Relaxed structures: Ag(111) on Ta-ended TaN(0001) (ε-TaN structure)

The metal film is strained to fit the substrate, and the learned potential PET-MAD placed it. DFT then relaxed the substrate's upper half and the film's two nearest planes, with the rest of the film rigid.

The substrate's slab alone (36 N and 36 Ta atoms), relaxed in r2SCAN+rVV10:
72
Lattice="10.378 0 0 -5.189 8.9876 0 0 0 27.6311" pbc="T T F"
Ta 0 0 5.5
N 1.933 0 5.515
Ta 5.189 0 5.5
N 7.122 0 5.515
N -0.967 1.674 5.515
N 4.222 1.674 5.515
N 1.627 2.819 5.515
N 6.816 2.819 5.515
Ta -2.595 4.494 5.5
N -0.662 4.494 5.515
Ta 2.594 4.494 5.5
N 4.527 4.494 5.515
N -3.561 6.168 5.515
N 1.628 6.168 5.515
N -0.967 7.313 5.515
N 4.222 7.313 5.515
Ta 2.594 1.498 6.701
Ta 7.783 1.498 6.701
Ta 0 2.996 6.701
Ta 5.189 2.996 6.701
Ta 0 5.992 6.701
Ta 5.189 5.992 6.701
Ta -2.595 7.49 6.701
Ta 2.594 7.49 6.701
Ta 0 0 8.281
N 2.038 0 8.281
Ta 5.189 0 8.281
N 7.227 0 8.281
N -1.019 1.765 8.281
N 4.17 1.765 8.281
N 1.576 2.729 8.281
N 6.765 2.729 8.281
Ta -2.595 4.494 8.281
N -0.557 4.494 8.281
Ta 2.595 4.494 8.281
N 4.632 4.494 8.281
N -3.613 6.259 8.281
N 1.576 6.259 8.281
N -1.019 7.223 8.281
N 4.17 7.223 8.281
Ta 2.594 1.498 9.713
Ta 7.783 1.498 9.713
Ta 0 2.995 9.713
Ta 5.189 2.995 9.713
Ta 0 5.992 9.713
Ta 5.189 5.992 9.713
Ta -2.595 7.489 9.713
Ta 2.594 7.489 9.713
Ta 0 0 11.213
N 2.029 0 11.165
Ta 5.189 0 11.213
N 7.218 0 11.165
N -1.015 1.757 11.165
N 4.174 1.757 11.165
N 1.58 2.736 11.166
N 6.769 2.736 11.166
Ta -2.594 4.494 11.213
N -0.565 4.494 11.165
Ta 2.595 4.494 11.213
N 4.624 4.494 11.165
N -3.609 6.251 11.165
N 1.58 6.251 11.165
N -1.015 7.23 11.166
N 4.174 7.23 11.166
Ta 2.595 1.498 12.582
Ta 7.784 1.498 12.582
Ta -0.001 2.997 12.582
Ta 5.188 2.997 12.582
Ta 0.001 5.992 12.582
Ta 5.19 5.992 12.582
Ta -2.595 7.49 12.582
Ta 2.594 7.49 12.582

The strained film alone (52 Ag atoms), relaxed in r2SCAN+rVV10:
52
Lattice="10.378 0 0 -5.189 8.9876 0 0 0 27.6311" pbc="T T F"
Ag 6.532 0.545 14.819
Ag 9.326 1.236 14.819
Ag 1.742 1.928 14.819
Ag 4.536 2.619 14.819
Ag 7.33 3.31 14.819
Ag -0.254 4.002 14.819
Ag 2.54 4.693 14.819
Ag 5.334 5.384 14.819
Ag -2.25 6.076 14.819
Ag 0.544 6.767 14.819
Ag 3.338 7.458 14.819
Ag -4.245 8.15 14.819
Ag -1.451 8.841 14.819
Ag 8.129 0.084 17.174
Ag 0.545 0.775 17.174
Ag 3.339 1.467 17.174
Ag 6.133 2.158 17.174
Ag -1.451 2.849 17.174
Ag 1.343 3.541 17.174
Ag 4.137 4.232 17.174
Ag 6.931 4.923 17.174
Ag -0.653 5.615 17.174
Ag 2.141 6.306 17.174
Ag 4.935 6.997 17.174
Ag -2.649 7.689 17.174
Ag 0.145 8.38 17.174
Ag 2.143 0.315 19.521
Ag 4.937 1.007 19.521
Ag 7.731 1.698 19.521
Ag 0.147 2.389 19.521
Ag 2.941 3.081 19.521
Ag 5.735 3.772 19.521
Ag -1.849 4.463 19.521
Ag 0.945 5.155 19.521
Ag 3.739 5.846 19.521
Ag 6.533 6.537 19.521
Ag -1.051 7.229 19.521
Ag 1.744 7.92 19.521
Ag 4.538 8.611 19.521
Ag 6.533 0.546 21.874
Ag 9.327 1.237 21.874
Ag 1.744 1.928 21.874
Ag 4.538 2.62 21.874
Ag 7.332 3.311 21.874
Ag -0.252 4.002 21.874
Ag 2.542 4.694 21.874
Ag 5.336 5.385 21.874
Ag -2.248 6.077 21.874
Ag 0.546 6.768 21.874
Ag 3.34 7.459 21.874
Ag -4.244 8.151 21.874
Ag -1.45 8.842 21.874
